Relaxed structures from a DFT study of one Fe atom on free-standing graphene with a 21.8° tilt boundary of pentagons and heptagons

They can include metastable forms and reference structures, such as a clean host or a free molecule. Learned potentials proposed many of the starting structures, and made any amorphous part.

A slab (C96Fe), relaxed in r2SCAN+rVV10:
97
Lattice="13.051 0 0 0 19.346 0 0 0 14" pbc="T T F"
C 1.514 0 6.336
C 9.4 0 6.313
C 11.604 0.725 6.259
C 10.242 1.108 6.308
C 12.603 1.723 6.331
C 12.603 17.624 6.332
C 10.242 18.239 6.309
C 11.604 18.622 6.26
C 2.911 0 6.385
C 8.011 0 6.394
C 5.098 0.72 6.423
C 3.747 1.105 6.405
C 0.954 1.395 6.352
C 7.469 1.385 6.435
C 3.259 2.383 6.438
C 9.772 2.378 6.398
C 1.855 2.538 6.434
C 8.361 2.522 6.446
C 12.126 3.098 6.431
C 10.735 3.415 6.45
C 12.126 16.249 6.432
C 1.855 16.809 6.435
C 8.361 16.825 6.447
C 3.259 16.964 6.438
C 9.772 16.969 6.399
C 0.954 17.952 6.353
C 7.469 17.961 6.435
C 3.747 18.242 6.406
C 5.098 18.627 6.423
C 6.077 1.715 6.452
C 5.606 3.087 6.484
C 4.213 3.417 6.483
C 1.387 3.873 6.481
C 7.906 3.869 6.504
C 6.523 4.162 6.521
C 13.048 4.167 6.486
C 3.74 4.741 6.529
C 10.264 4.739 6.519
C 2.321 4.944 6.529
C 8.842 4.941 6.537
C 12.585 5.517 6.542
C 12.585 13.83 6.543
C 2.321 14.402 6.529
C 8.842 14.406 6.537
C 3.74 14.606 6.529
C 10.264 14.607 6.52
C 6.523 15.184 6.521
C 13.048 15.18 6.487
C 1.387 15.474 6.481
C 7.906 15.477 6.504
C 4.213 15.93 6.484
C 10.735 15.931 6.45
C 5.606 16.259 6.485
C 6.077 17.632 6.452
C 6.06 5.517 6.563
C 4.677 5.811 6.57
C 11.201 5.809 6.557
C 1.846 6.268 6.582
C 8.372 6.264 6.591
C 0.453 6.594 6.586
C 6.977 6.593 6.6
C 4.218 7.157 6.612
C 10.743 7.157 6.607
C 2.804 7.3 6.626
C 9.329 7.3 6.627
C 6.504 7.963 6.634
C 13.031 7.963 6.625
C 5.112 8.289 6.634
C 11.637 8.29 6.626
C 11.084 9.673 6.649
C 5.112 11.058 6.634
C 11.637 11.057 6.626
C 6.504 11.383 6.634
C 13.031 11.383 6.625
C 2.804 12.046 6.627
C 9.329 12.047 6.628
C 4.218 12.19 6.612
C 10.743 12.19 6.607
C 0.453 12.753 6.587
C 6.977 12.754 6.6
C 1.846 13.079 6.582
C 8.372 13.083 6.591
C 4.677 13.536 6.57
C 11.201 13.538 6.558
C 6.06 13.83 6.564
C 2.318 8.57 6.671
C 8.845 8.57 6.673
C 0.966 8.956 6.662
C 7.49 8.958 6.667
C 3.171 9.673 6.681
C 4.557 9.673 6.655
C 9.696 9.673 6.678
C 0.966 10.391 6.662
C 7.49 10.389 6.668
C 2.318 10.777 6.672
C 8.845 10.777 6.673
Fe 12.99 0.002 7.741

A slab (C96Fe, net moment 2 μB), relaxed in r2SCAN+rVV10:
97
Lattice="13.051 0 0 0 19.346 0 0 0 14" pbc="T T F"
C 8.839 8.569 5.949
C 3.165 9.673 5.948
C 9.691 9.673 5.947
C 8.839 10.778 5.949
C 1.502 0 6.036
C 2.885 0 6.037
C 8.008 0 6.044
C 5.087 0.723 6.033
C 3.739 1.106 6.034
C 0.949 1.39 6.032
C 7.468 1.38 6.03
C 6.072 1.712 6.024
C 12.618 1.725 6.042
C 3.254 2.38 6.022
C 9.773 2.388 6.038
C 1.843 2.524 6.021
C 8.364 2.521 6.025
C 5.602 3.086 6.012
C 12.134 3.086 6.025
C 4.21 3.413 6.01
C 10.733 3.414 6.019
C 1.382 3.87 6.008
C 7.904 3.869 6.005
C 6.52 4.162 6
C 13.049 4.163 6.007
C 3.737 4.74 5.995
C 10.262 4.739 5.997
C 2.318 4.941 5.994
C 8.841 4.938 5.993
C 6.057 5.515 5.986
C 12.583 5.517 5.989
C 4.673 5.809 5.983
C 11.199 5.809 5.985
C 1.844 6.265 5.978
C 8.368 6.265 5.976
C 0.449 6.592 5.976
C 6.975 6.591 5.973
C 4.214 7.157 5.97
C 10.739 7.156 5.969
C 2.8 7.299 5.965
C 9.325 7.298 5.963
C 6.5 7.964 5.962
C 13.025 7.964 5.964
C 5.106 8.29 5.963
C 11.632 8.289 5.963
C 2.313 8.569 5.951
C 0.961 8.955 5.953
C 7.487 8.954 5.951
C 4.552 9.673 5.956
C 11.077 9.673 5.956
C 0.961 10.392 5.953
C 7.487 10.393 5.951
C 2.313 10.777 5.951
C 5.106 11.056 5.963
C 11.632 11.057 5.964
C 6.5 11.383 5.963
C 13.025 11.382 5.964
C 2.8 12.048 5.965
C 9.325 12.049 5.963
C 4.214 12.19 5.97
C 10.739 12.191 5.97
C 0.449 12.755 5.977
C 6.975 12.756 5.974
C 1.844 13.082 5.979
C 8.368 13.082 5.976
C 4.673 13.537 5.984
C 11.199 13.537 5.985
C 6.057 13.831 5.986
C 12.583 13.83 5.99
C 2.318 14.406 5.995
C 8.841 14.409 5.994
C 3.737 14.607 5.996
C 10.262 14.607 5.998
C 6.52 15.185 6.001
C 13.049 15.183 6.008
C 1.382 15.477 6.009
C 7.904 15.478 6.006
C 4.21 15.933 6.011
C 10.733 15.933 6.02
C 5.602 16.261 6.013
C 12.134 16.261 6.026
C 1.843 16.822 6.022
C 8.364 16.826 6.025
C 3.254 16.967 6.023
C 9.773 16.958 6.038
C 6.072 17.635 6.024
C 12.618 17.622 6.043
C 0.949 17.957 6.033
C 7.468 17.966 6.031
C 3.739 18.24 6.034
C 5.087 18.624 6.033
C 9.408 0 6.06
C 11.623 0.722 6.066
C 10.259 1.108 6.061
C 10.259 18.239 6.061
C 11.623 18.625 6.066
Fe 10.842 -0.002 8.053

A slab (C96Fe), relaxed in r2SCAN+rVV10:
97
Lattice="13.051 0 0 0 19.346 0 0 0 14" pbc="T T F"
C 1.486 0.013 6.241
C 2.9 0.013 6.176
C 5.102 0.724 6.208
C 3.755 1.117 6.201
C 3.755 18.245 6.176
C 5.108 18.635 6.212
C 8.028 0.002 6.271
C 9.413 0.001 6.258
C 11.619 0.721 6.26
C 10.269 1.106 6.257
C 0.943 1.407 6.273
C 7.477 1.39 6.279
C 6.09 1.72 6.264
C 12.603 1.719 6.28
C 3.261 2.386 6.259
C 9.784 2.379 6.287
C 1.844 2.528 6.288
C 8.372 2.523 6.299
C 5.612 3.088 6.3
C 12.131 3.091 6.311
C 4.216 3.416 6.304
C 10.738 3.415 6.317
C 1.385 3.874 6.333
C 7.912 3.87 6.333
C 0 4.165 6.343
C 6.529 4.164 6.34
C 13.045 15.176 6.346
C 1.378 15.46 6.327
C 4.223 15.924 6.322
C 10.733 15.931 6.339
C 5.612 16.261 6.318
C 12.124 16.258 6.325
C 1.838 16.807 6.256
C 8.367 16.825 6.32
C 3.26 16.959 6.259
C 9.778 16.968 6.31
C 6.088 17.634 6.275
C 12.582 17.628 6.292
C 0.931 17.963 6.26
C 7.476 17.961 6.291
C 10.26 18.24 6.271
C 11.612 18.624 6.268
C 3.743 4.742 6.356
C 10.267 4.741 6.359
C 2.322 4.942 6.365
C 8.847 4.941 6.365
C 6.063 5.517 6.381
C 12.587 5.518 6.383
C 4.679 5.81 6.391
C 11.203 5.81 6.391
C 1.848 6.266 6.41
C 8.374 6.265 6.409
C 0.454 6.593 6.417
C 6.98 6.592 6.416
C 4.22 7.157 6.432
C 10.744 7.157 6.429
C 2.805 7.299 6.447
C 9.33 7.299 6.443
C 6.505 7.963 6.45
C 13.03 7.963 6.449
C 11.637 8.289 6.449
C 4.22 12.188 6.442
C 10.743 12.188 6.443
C 0.453 12.751 6.424
C 6.98 12.753 6.434
C 1.847 13.077 6.419
C 8.372 13.081 6.429
C 4.68 13.534 6.405
C 11.2 13.535 6.406
C 6.063 13.83 6.401
C 12.584 13.827 6.392
C 2.32 14.399 6.369
C 8.844 14.405 6.388
C 3.745 14.605 6.367
C 10.264 14.605 6.38
C 6.528 15.183 6.362
C 7.909 15.477 6.357
C 5.112 8.289 6.452
C 2.32 8.569 6.488
C 8.845 8.569 6.485
C 0.966 8.955 6.482
C 7.491 8.955 6.481
C 3.172 9.671 6.498
C 4.558 9.672 6.475
C 9.696 9.672 6.494
C 11.083 9.673 6.471
C 0.966 10.39 6.485
C 7.491 10.39 6.487
C 2.32 10.776 6.494
C 8.844 10.776 6.493
C 5.113 11.056 6.459
C 11.637 11.055 6.456
C 6.505 11.382 6.461
C 13.03 11.381 6.455
C 2.806 12.044 6.456
C 9.33 12.046 6.459
Fe 2.296 18.203 7.824

A slab (C96Fe), relaxed in r2SCAN+rVV10:
97
Lattice="13.051 0 0 0 19.346 0 0 0 14" pbc="T T F"
C 1.514 0 6.345
C 9.401 0 6.319
C 11.604 0.725 6.268
C 10.242 1.108 6.32
C 12.604 1.723 6.335
C 12.604 17.624 6.312
C 0.955 17.952 6.338
C 10.242 18.239 6.304
C 11.604 18.623 6.258
C 2.911 0 6.407
C 8.012 0 6.392
C 5.098 0.719 6.44
C 3.747 1.104 6.431
C 0.955 1.395 6.357
C 7.469 1.385 6.435
C 3.259 2.382 6.45
C 9.772 2.377 6.402
C 1.856 2.537 6.438
C 8.361 2.521 6.444
C 12.126 3.097 6.426
C 10.735 3.415 6.442
C 10.264 14.607 6.447
C 13.049 15.18 6.425
C 1.387 15.473 6.425
C 7.906 15.477 6.446
C 4.213 15.93 6.437
C 10.735 15.931 6.402
C 12.126 16.248 6.389
C 5.607 16.259 6.442
C 1.856 16.808 6.404
C 8.361 16.825 6.412
C 3.259 16.963 6.415
C 9.772 16.968 6.37
C 6.077 17.632 6.433
C 7.469 17.961 6.416
C 3.747 18.241 6.413
C 5.098 18.626 6.428
C 6.077 1.714 6.457
C 5.607 3.087 6.48
C 4.213 3.416 6.479
C 1.387 3.872 6.467
C 7.906 3.868 6.488
C 6.523 4.162 6.501
C 13.049 4.166 6.468
C 3.74 4.74 6.503
C 10.264 4.739 6.492
C 2.321 4.944 6.5
C 8.842 4.94 6.506
C 6.06 5.517 6.522
C 12.586 5.516 6.503
C 4.678 5.811 6.524
C 11.202 5.809 6.513
C 1.847 6.267 6.526
C 8.372 6.264 6.535
C 0.454 6.594 6.526
C 6.978 6.592 6.538
C 4.218 7.156 6.54
C 10.744 7.157 6.537
C 2.804 7.3 6.547
C 6.504 7.963 6.549
C 13.031 7.963 6.541
C 5.112 8.289 6.546
C 11.637 8.289 6.54
C 4.557 9.673 6.547
C 11.084 9.673 6.543
C 0.966 10.39 6.543
C 2.319 10.776 6.546
C 5.112 11.057 6.527
C 11.637 11.056 6.521
C 6.504 11.382 6.526
C 13.031 11.382 6.517
C 2.804 12.045 6.513
C 9.33 12.046 6.517
C 4.218 12.189 6.507
C 10.744 12.189 6.504
C 0.454 12.751 6.488
C 6.978 12.753 6.501
C 1.847 13.078 6.484
C 8.372 13.082 6.494
C 4.678 13.535 6.481
C 11.202 13.537 6.47
C 6.06 13.829 6.479
C 12.586 13.829 6.46
C 2.321 14.402 6.453
C 8.842 14.405 6.461
C 3.74 14.605 6.456
C 6.523 15.183 6.458
C 9.33 7.299 6.55
C 2.319 8.57 6.563
C 8.845 8.57 6.567
C 0.966 8.956 6.555
C 7.491 8.957 6.561
C 3.172 9.673 6.56
C 9.697 9.673 6.561
C 7.491 10.388 6.55
C 8.845 10.776 6.55
Fe 12.991 19.337 7.742

A slab (C96), relaxed in r2SCAN+rVV10:
96
Lattice="13.051 0 0 0 19.346 0 0 0 14" pbc="T T F"
C 1.502 0 6.945
C 2.889 0 6.929
C 8.028 0 6.947
C 9.415 0 6.934
C 5.094 0.718 6.936
C 11.62 0.718 6.943
C 3.74 1.105 6.932
C 10.266 1.105 6.939
C 3.74 18.242 6.932
C 10.266 18.242 6.939
C 5.094 18.628 6.937
C 11.62 18.628 6.943
C 0.948 1.385 6.957
C 7.474 1.385 6.957
C 6.08 1.711 6.954
C 12.606 1.711 6.96
C 3.255 2.375 6.954
C 9.781 2.375 6.961
C 1.841 2.518 6.964
C 8.367 2.518 6.967
C 5.606 3.084 6.97
C 12.132 3.084 6.977
C 4.212 3.411 6.972
C 10.738 3.411 6.98
C 1.382 3.867 6.985
C 7.907 3.867 6.986
C 6.524 4.16 6.988
C 13.049 4.16 6.992
C 3.74 4.736 6.995
C 10.265 4.736 7.002
C 2.317 4.938 7
C 8.843 4.938 7.004
C 6.059 5.514 7.007
C 12.585 5.514 7.013
C 4.676 5.807 7.011
C 11.201 5.807 7.019
C 1.845 6.263 7.024
C 8.371 6.263 7.025
C 0.451 6.59 7.03
C 6.977 6.59 7.026
C 4.216 7.155 7.033
C 10.742 7.155 7.038
C 2.802 7.298 7.043
C 9.328 7.298 7.045
C 6.503 7.963 7.042
C 13.028 7.963 7.048
C 5.109 8.289 7.042
C 11.635 8.289 7.048
C 5.109 11.058 7.042
C 11.635 11.058 7.048
C 6.503 11.384 7.042
C 13.028 11.384 7.048
C 2.802 12.048 7.043
C 9.328 12.048 7.045
C 4.216 12.192 7.033
C 10.742 12.192 7.039
C 0.451 12.757 7.03
C 6.977 12.757 7.026
C 1.845 13.084 7.025
C 8.371 13.084 7.026
C 4.676 13.54 7.012
C 11.201 13.54 7.019
C 6.059 13.833 7.008
C 12.585 13.833 7.014
C 2.317 14.409 7
C 8.843 14.409 7.004
C 3.74 14.611 6.995
C 10.265 14.611 7.003
C 6.524 15.187 6.988
C 13.049 15.187 6.993
C 1.382 15.48 6.986
C 7.907 15.48 6.986
C 4.212 15.936 6.972
C 10.738 15.936 6.981
C 5.606 16.263 6.97
C 12.132 16.263 6.977
C 1.841 16.828 6.965
C 8.367 16.828 6.968
C 3.255 16.971 6.954
C 9.781 16.971 6.961
C 6.08 17.636 6.955
C 12.606 17.636 6.96
C 0.948 17.962 6.957
C 7.474 17.962 6.957
C 2.317 8.569 7.068
C 8.842 8.569 7.066
C 0.963 8.955 7.065
C 7.489 8.955 7.061
C 3.168 9.673 7.071
C 4.555 9.673 7.054
C 9.694 9.673 7.071
C 11.081 9.673 7.058
C 0.963 10.391 7.065
C 7.489 10.391 7.061
C 2.317 10.778 7.068
C 8.842 10.778 7.067
